Relaxed structures from a DFT study of pyridine adsorbed on β-Si3N4(0001) with 6.0 NH2 and 6.0 NH per nm²

They can include metastable forms and reference structures, such as a clean host or a free molecule. Learned potentials proposed many of the starting structures, and made any amorphous part.

A slab (C5H50N70Si45), relaxed in r2SCAN+rVV10 with the first 60 atoms held:
170
Lattice="13.1581 0 0 -6.5791 11.3953 0 0 0 30" pbc="T T F"
H 10.907 0.976 5
H 6.859 1.361 5
H 1.971 1.461 5
H 4.328 4.775 5
H 0.28 5.159 5
H 8.55 5.26 5
H -2.251 8.573 5
H 6.859 8.957 5
H 1.971 9.058 5
H 4.546 1.866 5.36
H -0.657 2.727 5.36
H 9.268 3.005 5.359
H -2.033 5.664 5.36
H 5.922 6.525 5.36
H 2.689 6.803 5.359
H 4.546 9.463 5.36
H -0.657 10.323 5.36
H -3.89 10.602 5.359
N 8.772 0 6.197
Si 10.487 0.212 6.197
Si 7.731 1.379 6.197
Si 1.52 2.207 6.197
N -0.203 2.392 6.197
N 4.609 2.426 6.197
N 8.752 2.779 6.197
N 2.193 3.798 6.197
Si 3.908 4.011 6.197
Si 1.152 5.177 6.197
Si 8.099 6.006 6.197
N -1.97 6.225 6.197
N 6.376 6.191 6.197
N 2.173 6.577 6.197
N -4.386 7.597 6.197
Si -2.672 7.809 6.197
Si 7.731 8.975 6.197
Si 1.52 9.804 6.197
N -0.203 9.989 6.197
N 4.609 10.023 6.197
N -4.406 10.375 6.197
N 4.386 0 7.649
N 10.985 1.02 7.649
N 1.97 1.372 7.649
N 6.782 1.406 7.649
Si 5.059 1.591 7.649
Si -1.152 2.42 7.649
Si 9.251 3.586 7.649
N -2.193 3.799 7.649
N 4.406 4.818 7.649
N 0.203 5.205 7.649
N 8.549 5.171 7.649
Si -1.52 5.389 7.649
Si 5.427 6.218 7.649
Si 2.672 7.384 7.649
N 4.386 7.597 7.649
N -2.173 8.617 7.649
N 1.97 8.969 7.649
N 6.782 9.003 7.649
Si 5.059 9.188 7.649
Si -1.152 10.017 7.649
Si -3.908 11.183 7.649
N 8.772 0.001 9.132
Si 10.493 0.2 9.102
Si 7.738 1.391 9.102
Si 1.506 2.208 9.101
N -0.219 2.392 9.095
N 4.618 2.413 9.096
N 8.758 2.793 9.096
N 2.194 3.799 9.131
Si 3.915 3.999 9.103
Si 1.159 5.189 9.102
Si 8.085 6.007 9.102
N -1.963 6.211 9.094
N 6.36 6.189 9.096
N 2.181 6.59 9.095
N -4.386 7.597 9.129
Si -2.665 7.797 9.102
Si 7.738 8.987 9.102
Si 1.506 9.805 9.102
N -0.219 9.989 9.095
N 4.617 10.01 9.095
N -4.399 10.389 9.095
N 10.99 1.003 10.557
N 1.952 1.378 10.555
N 6.794 1.419 10.558
Si 5.074 1.585 10.557
Si -1.166 2.41 10.554
Si 9.243 3.604 10.558
N 10.963 3.799 10.648
N 4.413 4.8 10.559
N 0.216 5.217 10.555
N 8.53 5.176 10.558
Si -1.505 5.386 10.555
Si 5.418 6.207 10.559
Si 2.669 7.4 10.556
N -2.168 8.597 10.554
N 1.957 8.974 10.555
N 6.795 9.017 10.556
Si 5.075 9.184 10.556
Si -1.164 10.001 10.557
Si -3.912 11.199 10.556
N 4.387 7.596 10.65
N -2.193 11.394 10.652
N -0.161 2.424 11.936
N 4.561 2.45 11.942
N 8.751 2.725 11.941
N 6.424 6.22 11.942
N -2.011 6.253 11.936
N 2.173 6.524 11.938
N -0.15 10.014 11.932
N 4.565 10.049 11.939
N -4.406 10.325 11.938
Si 10.48 0.227 12.02
Si 7.724 1.36 12.018
Si 1.532 2.211 12.015
Si 3.896 4.024 12.02
Si 1.143 5.162 12.019
Si 8.12 6.013 12.021
Si -2.678 7.824 12.024
Si 7.724 8.962 12.019
Si 1.542 9.806 12.018
N 8.775 0.001 12.188
N 2.192 3.799 12.184
N -4.384 7.602 12.176
H 4.131 1.817 12.616
H 9.508 2.684 12.623
H -0.5 3.102 12.618
H -2.419 5.623 12.626
H 2.929 6.481 12.621
H 6.087 6.896 12.627
H 4.153 9.416 12.625
H -3.654 10.289 12.623
H -0.503 10.666 12.629
N 10.923 1.127 13.43
N 6.721 1.298 13.436
N 2.087 1.375 13.419
N 4.337 4.924 13.43
N 0.144 5.093 13.428
N 8.686 5.185 13.428
N -2.225 8.707 13.424
N 6.734 8.895 13.438
N 2.098 8.974 13.429
H 6.064 2.061 13.537
H 1.778 0.423 13.555
H 11.904 1.332 13.557
H 8.369 4.239 13.579
H 5.315 5.138 13.565
H -0.521 5.84 13.569
H 1.783 8.023 13.562
H -1.25 8.862 13.621
H 6.075 9.653 13.555
H -2.805 8.655 14.249
H 10.501 0.79 14.284
H 7.254 1.16 14.285
H 2.04 1.905 14.279
H 3.899 4.608 14.284
H 0.64 4.872 14.28
H 8.66 5.733 14.277
H 7.293 8.773 14.274
H 2.032 9.511 14.282
H -1.999 10.86 14.841
C -2.762 11.143 15.56
N -3.79 10.302 15.689
H 4.781 1.583 16.112
C 3.922 0.941 16.265
C -4.768 10.652 16.529
H -5.598 9.956 16.614
C 2.9 1.292 17.134
C 1.815 0.434 17.265
H 2.942 2.219 17.695
H 0.989 0.667 17.924

A slab (C5H50N70Si45), relaxed in r2SCAN+rVV10 with the first 60 atoms held:
170
Lattice="13.1581 0 0 -6.5791 11.3953 0 0 0 30" pbc="T T F"
H 10.907 0.976 5
H 6.859 1.361 5
H 1.971 1.461 5
H 4.328 4.775 5
H 0.28 5.159 5
H 8.55 5.26 5
H -2.251 8.573 5
H 6.859 8.957 5
H 1.971 9.058 5
H 4.546 1.866 5.36
H -0.657 2.727 5.36
H 9.268 3.005 5.359
H -2.033 5.664 5.36
H 5.922 6.525 5.36
H 2.689 6.803 5.359
H 4.546 9.463 5.36
H -0.657 10.323 5.36
H -3.89 10.602 5.359
N 8.772 0 6.197
Si 10.487 0.212 6.197
Si 7.731 1.379 6.197
Si 1.52 2.207 6.197
N -0.203 2.392 6.197
N 4.609 2.426 6.197
N 8.752 2.779 6.197
N 2.193 3.798 6.197
Si 3.908 4.011 6.197
Si 1.152 5.177 6.197
Si 8.099 6.006 6.197
N -1.97 6.225 6.197
N 6.376 6.191 6.197
N 2.173 6.577 6.197
N -4.386 7.597 6.197
Si -2.672 7.809 6.197
Si 7.731 8.975 6.197
Si 1.52 9.804 6.197
N -0.203 9.989 6.197
N 4.609 10.023 6.197
N -4.406 10.375 6.197
N 4.386 0 7.649
N 10.985 1.02 7.649
N 1.97 1.372 7.649
N 6.782 1.406 7.649
Si 5.059 1.591 7.649
Si -1.152 2.42 7.649
Si 9.251 3.586 7.649
N -2.193 3.799 7.649
N 4.406 4.818 7.649
N 0.203 5.205 7.649
N 8.549 5.171 7.649
Si -1.52 5.389 7.649
Si 5.427 6.218 7.649
Si 2.672 7.384 7.649
N 4.386 7.597 7.649
N -2.173 8.617 7.649
N 1.97 8.969 7.649
N 6.782 9.003 7.649
Si 5.059 9.188 7.649
Si -1.152 10.017 7.649
Si -3.908 11.183 7.649
N 8.772 0 9.132
Si 10.493 0.201 9.101
Si 7.738 1.391 9.102
Si 1.506 2.208 9.101
N -0.22 2.391 9.096
N 4.617 2.413 9.095
N 8.76 2.792 9.095
N 2.192 3.798 9.129
Si 3.913 3.999 9.102
Si 1.158 5.189 9.103
Si 8.085 6.006 9.102
N -1.963 6.211 9.095
N 6.36 6.19 9.096
N 2.18 6.591 9.094
N -4.386 7.596 9.132
Si -2.665 7.797 9.102
Si 7.738 8.987 9.102
Si 1.506 9.805 9.102
N -0.219 9.989 9.095
N 4.617 10.01 9.095
N -4.399 10.388 9.094
N 4.386 0.002 10.65
N 10.99 1.003 10.556
N 1.951 1.375 10.554
N 6.795 1.42 10.557
Si 5.074 1.589 10.557
Si -1.161 2.408 10.559
Si 9.247 3.602 10.556
N 4.409 4.801 10.556
N 0.216 5.218 10.556
N 8.531 5.174 10.557
Si -1.503 5.386 10.556
Si 5.415 6.205 10.557
Si 2.667 7.399 10.556
N 4.386 7.596 10.649
N -2.17 8.601 10.556
N 1.953 8.973 10.556
N 6.794 9.015 10.557
Si 5.074 9.183 10.556
Si -1.165 10.006 10.556
Si -3.913 11.199 10.556
N -2.192 3.798 10.651
N -0.158 2.414 11.945
N 4.565 2.456 11.94
N 8.754 2.724 11.938
N 6.42 6.212 11.94
N -2.02 6.253 11.934
N 2.173 6.524 11.937
N -0.159 10.017 11.939
N 4.561 10.048 11.939
N -4.405 10.319 11.936
Si 10.473 0.225 12.014
Si 7.722 1.363 12.019
Si 1.54 2.208 12.018
Si 3.893 4.027 12.019
Si 1.14 5.163 12.025
Si 8.115 6.006 12.02
Si -2.684 7.824 12.018
Si 7.723 8.959 12.018
Si 1.535 9.804 12.019
N 8.77 -0.001 12.185
N 2.19 3.798 12.175
N 8.77 7.596 12.186
H 4.139 1.823 12.617
H 9.508 2.684 12.623
H -0.488 3.106 12.618
H -2.419 5.62 12.626
H 2.928 6.481 12.621
H 6.076 6.882 12.627
H 4.14 9.415 12.619
H -3.651 10.279 12.621
H -0.499 10.694 12.621
N 10.918 1.123 13.429
N 6.722 1.294 13.428
N 2.121 1.373 13.415
N 4.319 4.928 13.431
N 0.145 5.101 13.43
N 8.675 5.172 13.43
N -2.242 8.723 13.428
N 6.722 8.894 13.429
N 2.095 8.972 13.429
H 1.801 0.427 13.56
H 11.905 1.302 13.556
H 6.048 2.036 13.554
H 8.351 4.224 13.561
H 5.295 5.117 13.604
H -0.506 5.861 13.565
H 1.784 8.019 13.556
H -1.26 8.924 13.556
H 6.056 9.642 13.556
H 10.492 0.764 14.273
H 7.218 1.091 14.284
H 2.072 1.915 14.266
H 3.829 4.647 14.269
H 0.63 4.86 14.289
H 8.598 5.709 14.283
H -2.662 8.382 14.282
H 7.225 8.694 14.283
H 2.009 9.505 14.283
H -0.891 3.236 15.299
C -0.08 2.776 15.858
N 1.019 3.52 16.014
H 12.047 0.922 16.191
C -0.197 1.481 16.346
C 2.045 2.974 16.67
H 2.926 3.601 16.786
C 0.882 0.92 17.014
C 2.03 1.682 17.18
H -5.748 11.302 17.395
H 2.901 1.286 17.687

A slab (C5H50N70Si45), relaxed in r2SCAN+rVV10 with the first 60 atoms held:
170
Lattice="13.1581 0 0 -6.5791 11.3953 0 0 0 30" pbc="T T F"
H 10.907 0.976 5
H 6.859 1.361 5
H 1.971 1.461 5
H 4.328 4.775 5
H 0.28 5.159 5
H 8.55 5.26 5
H -2.251 8.573 5
H 6.859 8.957 5
H 1.971 9.058 5
H 4.546 1.866 5.36
H -0.657 2.727 5.36
H 9.268 3.005 5.359
H -2.033 5.664 5.36
H 5.922 6.525 5.36
H 2.689 6.803 5.359
H 4.546 9.463 5.36
H -0.657 10.323 5.36
H -3.89 10.602 5.359
N 8.772 0 6.197
Si 10.487 0.212 6.197
Si 7.731 1.379 6.197
Si 1.52 2.207 6.197
N -0.203 2.392 6.197
N 4.609 2.426 6.197
N 8.752 2.779 6.197
N 2.193 3.798 6.197
Si 3.908 4.011 6.197
Si 1.152 5.177 6.197
Si 8.099 6.006 6.197
N -1.97 6.225 6.197
N 6.376 6.191 6.197
N 2.173 6.577 6.197
N -4.386 7.597 6.197
Si -2.672 7.809 6.197
Si 7.731 8.975 6.197
Si 1.52 9.804 6.197
N -0.203 9.989 6.197
N 4.609 10.023 6.197
N -4.406 10.375 6.197
N 4.386 0 7.649
N 10.985 1.02 7.649
N 1.97 1.372 7.649
N 6.782 1.406 7.649
Si 5.059 1.591 7.649
Si -1.152 2.42 7.649
Si 9.251 3.586 7.649
N -2.193 3.799 7.649
N 4.406 4.818 7.649
N 0.203 5.205 7.649
N 8.549 5.171 7.649
Si -1.52 5.389 7.649
Si 5.427 6.218 7.649
Si 2.672 7.384 7.649
N 4.386 7.597 7.649
N -2.173 8.617 7.649
N 1.97 8.969 7.649
N 6.782 9.003 7.649
Si 5.059 9.188 7.649
Si -1.152 10.017 7.649
Si -3.908 11.183 7.649
Si 10.493 0.2 9.102
Si 7.739 1.39 9.101
Si 1.505 2.208 9.103
N -0.219 2.392 9.094
N 4.618 2.413 9.095
N 8.761 2.792 9.094
N 2.193 3.798 9.129
Si 3.913 3.998 9.102
Si 1.159 5.188 9.102
Si 8.085 6.006 9.102
N -1.96 6.212 9.096
N 6.36 6.19 9.095
N 2.18 6.591 9.096
N -4.386 7.597 9.132
Si -2.664 7.797 9.102
Si 7.738 8.987 9.102
Si 1.506 9.804 9.103
N -0.22 9.988 9.096
N 4.617 10.009 9.095
N -4.399 10.389 9.095
N 2.193 11.394 9.131
N 10.989 1.002 10.556
N 1.949 1.377 10.556
N 6.796 1.419 10.555
Si 5.076 1.586 10.556
Si -1.162 2.407 10.555
Si 9.249 3.602 10.554
N -2.191 3.799 10.647
N 4.411 4.8 10.557
N 0.218 5.218 10.558
N 8.531 5.174 10.556
Si -1.501 5.385 10.557
Si 5.415 6.206 10.556
Si 2.666 7.398 10.559
N -2.168 8.599 10.558
N 1.95 8.972 10.559
N 6.793 9.011 10.555
Si 5.074 9.182 10.556
Si -1.164 10.006 10.557
Si -3.916 11.201 10.557
N 4.384 0 10.652
N 4.384 7.596 10.65
N -0.158 2.413 11.936
N 4.566 2.451 11.938
N 8.76 2.725 11.935
N -2.017 6.25 11.94
N 6.419 6.215 11.939
N 2.174 6.52 11.942
N -0.16 10.018 11.943
N 4.563 10.049 11.938
N -4.409 10.313 11.931
Si 10.478 0.227 12.019
Si 7.728 1.366 12.016
Si 1.536 2.206 12.027
Si 3.899 4.023 12.02
Si 1.147 5.155 12.022
Si 8.113 6.002 12.02
Si -2.686 7.82 12.015
Si 7.721 8.954 12.018
Si 1.536 9.807 12.02
N 8.773 0 12.183
N 2.197 3.794 12.18
N 8.77 7.591 12.187
H 4.163 1.816 12.626
H 9.515 2.68 12.617
H -0.502 3.079 12.627
H -2.432 5.615 12.621
H 2.929 6.475 12.626
H 6.078 6.889 12.624
H 4.148 9.416 12.621
H -3.664 10.287 12.624
H -0.491 10.711 12.615
N 10.917 1.126 13.429
N 6.728 1.304 13.418
N 2.067 1.368 13.424
N 4.339 4.914 13.438
N 0.146 5.08 13.428
N 8.671 5.169 13.43
N -2.236 8.718 13.433
N 6.723 8.889 13.429
N 2.094 8.976 13.431
H -1.246 8.909 13.525
H 1.726 0.439 13.611
H 11.897 1.326 13.572
H 6.054 2.043 13.558
H 8.36 4.216 13.557
H 5.324 5.108 13.557
H -0.516 5.826 13.579
H 1.79 8.022 13.565
H 6.057 9.637 13.562
H 10.475 0.81 14.28
H 7.201 1.065 14.278
H 2.342 1.876 14.252
H 3.945 4.514 14.281
H 0.63 4.825 14.277
H 8.588 5.702 14.284
H -2.613 8.317 14.282
H 7.221 8.678 14.282
H 2.037 9.514 14.284
H -2.808 11.304 14.753
C 4.45 0.349 15.475
N 4.31 1.658 15.7
H -1.095 9.905 15.863
C -1.158 10.962 16.09
C 5.17 2.23 16.546
H 5.043 3.296 16.709
C 6.307 0.174 16.967
C 6.184 1.539 17.196
H 0.502 10.993 17.461
H 6.857 2.061 17.865

A slab (C5H50N70Si45), relaxed in r2SCAN+rVV10 with the first 60 atoms held:
170
Lattice="13.1581 0 0 -6.5791 11.3953 0 0 0 30" pbc="T T F"
H 10.907 0.976 5
H 6.859 1.361 5
H 1.971 1.461 5
H 4.328 4.775 5
H 0.28 5.159 5
H 8.55 5.26 5
H -2.251 8.573 5
H 6.859 8.957 5
H 1.971 9.058 5
H 4.546 1.866 5.36
H -0.657 2.727 5.36
H 9.268 3.005 5.359
H -2.033 5.664 5.36
H 5.922 6.525 5.36
H 2.689 6.803 5.359
H 4.546 9.463 5.36
H -0.657 10.323 5.36
H -3.89 10.602 5.359
N 8.772 0 6.197
Si 10.487 0.212 6.197
Si 7.731 1.379 6.197
Si 1.52 2.207 6.197
N -0.203 2.392 6.197
N 4.609 2.426 6.197
N 8.752 2.779 6.197
N 2.193 3.798 6.197
Si 3.908 4.011 6.197
Si 1.152 5.177 6.197
Si 8.099 6.006 6.197
N -1.97 6.225 6.197
N 6.376 6.191 6.197
N 2.173 6.577 6.197
N -4.386 7.597 6.197
Si -2.672 7.809 6.197
Si 7.731 8.975 6.197
Si 1.52 9.804 6.197
N -0.203 9.989 6.197
N 4.609 10.023 6.197
N -4.406 10.375 6.197
N 4.386 0 7.649
N 10.985 1.02 7.649
N 1.97 1.372 7.649
N 6.782 1.406 7.649
Si 5.059 1.591 7.649
Si -1.152 2.42 7.649
Si 9.251 3.586 7.649
N -2.193 3.799 7.649
N 4.406 4.818 7.649
N 0.203 5.205 7.649
N 8.549 5.171 7.649
Si -1.52 5.389 7.649
Si 5.427 6.218 7.649
Si 2.672 7.384 7.649
N 4.386 7.597 7.649
N -2.173 8.617 7.649
N 1.97 8.969 7.649
N 6.782 9.003 7.649
Si 5.059 9.188 7.649
Si -1.152 10.017 7.649
Si -3.908 11.183 7.649
N 8.772 0 9.132
Si 10.493 0.2 9.102
Si 7.738 1.39 9.101
Si 1.506 2.208 9.103
N -0.219 2.392 9.094
N 4.618 2.413 9.096
N 8.76 2.792 9.095
N 2.193 3.798 9.128
Si 3.914 3.998 9.102
Si 1.159 5.188 9.102
Si 8.085 6.007 9.102
N -1.961 6.212 9.096
N 6.36 6.19 9.095
N 2.18 6.591 9.095
N -4.386 7.597 9.132
Si -2.664 7.797 9.102
Si 7.738 8.987 9.102
Si 1.506 9.804 9.102
N -0.219 9.989 9.096
N 4.617 10.01 9.095
N -4.398 10.389 9.095
N 10.99 1.003 10.556
N 1.952 1.376 10.556
N 6.795 1.419 10.556
Si 5.074 1.589 10.558
Si -1.162 2.409 10.556
Si 9.248 3.602 10.556
N -2.192 3.799 10.649
N 4.412 4.8 10.555
N 0.217 5.216 10.556
N 8.532 5.175 10.557
Si -1.502 5.386 10.557
Si 5.416 6.206 10.556
Si 2.666 7.398 10.557
N 4.385 7.596 10.65
N -2.167 8.6 10.557
N 1.952 8.973 10.557
N 6.795 9.014 10.556
Si 5.075 9.182 10.556
Si -1.164 10.006 10.557
Si -3.913 11.199 10.557
N 4.386 0.001 10.652
N -0.158 2.418 11.937
N 4.568 2.454 11.944
N 8.755 2.724 11.938
N 6.423 6.219 11.937
N -2.011 6.253 11.941
N 2.17 6.524 11.94
N -0.156 10.018 11.939
N 4.563 10.048 11.939
N -4.406 10.319 11.935
Si 10.479 0.226 12.019
Si 7.727 1.361 12.013
Si 1.537 2.204 12.024
Si 3.897 4.028 12.02
Si 1.146 5.156 12.019
Si 8.117 6.007 12.019
Si -2.68 7.824 12.02
Si 7.724 8.958 12.018
Si 1.538 9.805 12.019
N 8.774 -0.001 12.185
N 2.195 3.795 12.174
N -4.384 7.596 12.186
H 4.133 1.821 12.616
H 9.513 2.677 12.618
H -0.497 3.095 12.62
H -2.416 5.62 12.628
H 2.93 6.472 12.619
H 6.08 6.891 12.622
H 4.146 9.415 12.621
H -3.659 10.29 12.627
H -0.5 10.69 12.624
N 10.92 1.127 13.429
N 6.729 1.3 13.43
N 2.087 1.377 13.432
N 4.328 4.944 13.42
N 0.154 5.073 13.432
N 8.673 5.173 13.43
N -2.238 8.726 13.43
N 6.724 8.89 13.429
N 2.098 8.973 13.428
H 1.751 0.435 13.571
H 11.9 1.335 13.555
H 6.087 2.072 13.556
H 8.357 4.222 13.557
H 5.308 5.139 13.568
H -0.496 5.824 13.609
H 1.792 8.018 13.555
H -1.255 8.918 13.562
H 6.059 9.64 13.557
H 10.503 0.784 14.284
H 7.261 1.12 14.271
H 2.049 1.926 14.286
H 3.881 4.623 14.267
H 0.645 4.788 14.268
H 8.593 5.708 14.283
H -2.666 8.393 14.283
H 7.227 8.694 14.283
H 2.027 9.505 14.284
H 4.196 1.438 15.154
C 4.219 2.303 15.812
N 3.054 2.935 15.987
H 6.321 2.17 16.227
C 5.405 2.72 16.403
C 3.049 4.016 16.769
H 2.089 4.508 16.898
C 5.389 3.85 17.208
C 4.185 4.516 17.394
H 6.297 4.207 17.679
H 4.123 5.404 18.01
